Relaxed crystal structures

Rb3HTe (Pm-3m), relaxed in r2SCAN+rVV10:
{"group": "Pm-3m", "cell": {"a": 5.544}, "sites": [["Rb", "3c", 0, 0.5, 0.5], ["H", "1b", 0.5, 0.5, 0.5], ["Te", "1a", 0, 0, 0]]}

Sr2TeF2 (I4/mmm), relaxed in r2SCAN+rVV10:
{"group": "I4/mmm", "cell": {"a": 4.141, "c": 13.087}, "sites": [["Sr", "4e", 0, 0, 0.3537], ["Te", "2a", 0, 0, 0], ["F", "4d", 0, 0.5, 0.25]]}
